Relaxed point defects in RbCuZnTe2 (I-4m2)

Each is one defect in a periodic cell, named by the atoms that it adds and removes. Nearby atoms may have rearranged, and its site needn't be the most stable one. Unless it was free, the lattice is the bulk crystal's, which may come from another functional.

One interstitial H atom (Cu10HRb10Te20Zn10, charge +1), loosely relaxed in r2SCAN:
51
Lattice="2.1509 -6.4526 7.6919 2.1509 -6.4526 -7.6919 12.9051 4.3017 0" pbc="T T T"
Rb 2.172 -6.452 -7.629
Te 4.405 -4.19 -5.524
Te 8.617 -4.197 -5.418
Te 12.894 -4.197 -5.404
Cu 2.202 -3.804 -4.271
Cu 15.064 -4.774 -4.059
Zn 4.461 -6.286 -3.922
Zn 12.768 -1.973 -3.938
Zn 12.856 -6.386 -3.802
Zn 8.632 -6.32 -3.8
Cu 6.487 -4.455 -3.817
Cu 10.74 -4.448 -3.81
Zn 8.56 -2.037 -3.816
Cu 10.877 -0.049 -3.819
H 15.08 -3.716 -2.577
Te 2.157 -6.236 -2.381
Te 6.465 -6.541 -2.21
Te 10.767 -6.495 -2.182
Te 15.073 -6.541 -2.212
Te 2.123 -2.312 -2.171
Te 6.42 -2.261 -2.206
Te 10.738 -2.175 -2.231
Rb 8.667 -8.568 0.003
Rb 12.899 -8.611 0.002
Rb 4.339 -8.543 -0.046
Rb 8.621 -4.289 0.049
Rb 12.899 -4.219 -0.041
Rb 4.352 -0.03 0.002
Rb 8.598 -0.003 0.032
Rb 4.388 -4.295 0.145
Rb 12.861 -0.003 0.104
Te 15.041 -6.322 2.143
Te 2.2 -6.395 2.277
Te 6.523 -6.384 2.314
Te 10.833 -6.343 2.279
Te 2.183 -2.057 2.297
Te 6.478 -2.053 2.318
Te 10.771 -2.063 2.287
Cu 12.941 -2.33 3.833
Zn 6.446 -8.523 3.885
Cu 4.383 -6.682 3.88
Cu 8.759 -6.604 3.895
Zn 2.214 -4.259 3.891
Zn 6.486 -4.213 3.899
Zn 10.757 -4.206 3.9
Zn 15.022 -4.24 3.889
Cu 4.34 -2.385 3.879
Cu 8.639 -2.309 3.895
Te 4.324 -4.435 5.497
Te 8.625 -4.383 5.507
Te 12.908 -4.349 5.512

One interstitial H atom (Cu10HRb10Te20Zn10, charge -1), loosely relaxed in r2SCAN:
51
Lattice="2.1509 -6.4526 7.6919 2.1509 -6.4526 -7.6919 12.9051 4.3017 0" pbc="T T T"
Rb 2.17 -6.417 -7.531
Te 12.922 -4.308 -5.576
Te 8.696 -4.242 -5.595
Te 4.364 -4.099 -5.588
Zn 8.862 -6.365 -3.961
Cu 6.61 -4.185 -4.043
Zn 12.637 -2.094 -3.979
Cu 15.028 -4.558 -3.88
Cu 10.818 -4.41 -3.946
Zn 8.349 -2.113 -3.905
Cu 10.74 -0.168 -3.939
Zn 4.565 -5.913 -3.648
Cu 2.773 -4.522 -2.754
Te 6.788 -6.514 -2.341
Te 10.937 -6.521 -2.295
H 4.286 -4.729 -2.329
Te 14.57 -2.451 -2.285
Te 10.474 -2.264 -2.346
Te 6.226 -2.204 -2.263
Te 15.155 -6.637 -2.247
Te 1.962 -2.182 -2.171
Rb 4.273 -8.461 -0.225
Rb 8.655 -8.596 -0.062
Rb 8.57 -0.058 -0.094
Rb 12.849 -0.08 -0.062
Rb 12.96 -8.603 -0.038
Rb 8.567 -4.308 -0.033
Rb 4.267 0.025 0.038
Rb 12.81 -4.378 0.066
Rb 4.244 -4.167 0.281
Te 14.963 -6.383 2.132
Te 2.148 -6.364 2.226
Te 6.449 -6.355 2.214
Te 10.694 -6.424 2.172
Te 6.525 -2.083 2.161
Te 10.774 -2.131 2.201
Te 2.187 -1.845 2.465
Zn 6.235 -8.553 3.816
Cu 4.335 -6.645 3.771
Cu 8.622 -6.544 3.836
Zn 10.699 -4.29 3.808
Zn 14.953 -4.305 3.79
Zn 2.203 -4.18 3.814
Zn 6.452 -4.219 3.814
Cu 12.943 -2.39 3.805
Cu 4.445 -2.349 3.848
Cu 8.632 -2.292 3.803
Zn 10.916 0.044 3.792
Te 12.812 -4.443 5.436
Te 4.328 -4.435 5.453
Te 8.573 -4.359 5.457

One interstitial H atom (Cu10HRb10Te20Zn10, atomic moments summing to 0.6 μB), loosely relaxed in r2SCAN:
51
Lattice="2.1509 -6.4526 7.6919 2.1509 -6.4526 -7.6919 12.9051 4.3017 0" pbc="T T T"
Rb 2.184 -6.43 -7.476
Te 4.294 -4.071 -5.496
Te 8.593 -4.232 -5.421
Te 12.956 -4.266 -5.27
Cu 2.122 -3.787 -4.004
Cu 6.385 -4.358 -3.853
Zn 12.87 -1.974 -3.864
Cu 10.807 -0.271 -3.904
Zn 8.647 -6.35 -3.791
Zn 4.345 -6.179 -3.839
Cu 15.089 -4.864 -3.774
Cu 10.7 -4.552 -3.806
Zn 8.549 -2.056 -3.843
H 15.093 -3.917 -2.525
Te 15.114 -6.939 -2.262
Te 2.143 -5.956 -2.336
Te 10.711 -2.288 -2.255
Te 10.812 -6.62 -2.208
Te 6.49 -6.407 -2.202
Te 6.412 -2.175 -2.219
Te 2.115 -1.945 -2.167
Rb 4.171 -8.518 -0.284
Rb 13.067 -4.309 -0.332
Rb 8.625 -8.541 0.027
Rb 8.632 -4.296 0.001
Rb 8.631 -0.024 0.044
Rb 12.948 -8.709 0.086
Rb 4.312 -4.171 0.122
Rb 4.314 0.056 0.102
Rb 12.913 0.063 0.134
Te 2.219 -6.405 2.203
Te 10.803 -6.405 2.196
Te 15.039 -6.309 2.158
Te 10.808 -2.182 2.189
Te 6.494 -6.302 2.268
Te 6.519 -2.041 2.286
Te 2.158 -2.018 2.446
Cu 12.957 -2.589 3.72
Cu 8.712 -6.564 3.834
Zn 10.766 -4.308 3.845
Cu 8.712 -2.351 3.838
Zn 6.409 -8.406 3.888
Cu 4.358 -6.323 3.855
Zn 2.248 -4.318 3.887
Zn 6.489 -4.173 3.905
Zn 15.064 -4.213 3.853
Cu 4.416 -2.189 3.921
Zn 10.779 -0.106 3.871
Te 12.917 -4.547 5.44
Te 8.642 -4.394 5.491
Te 4.349 -4.258 5.539
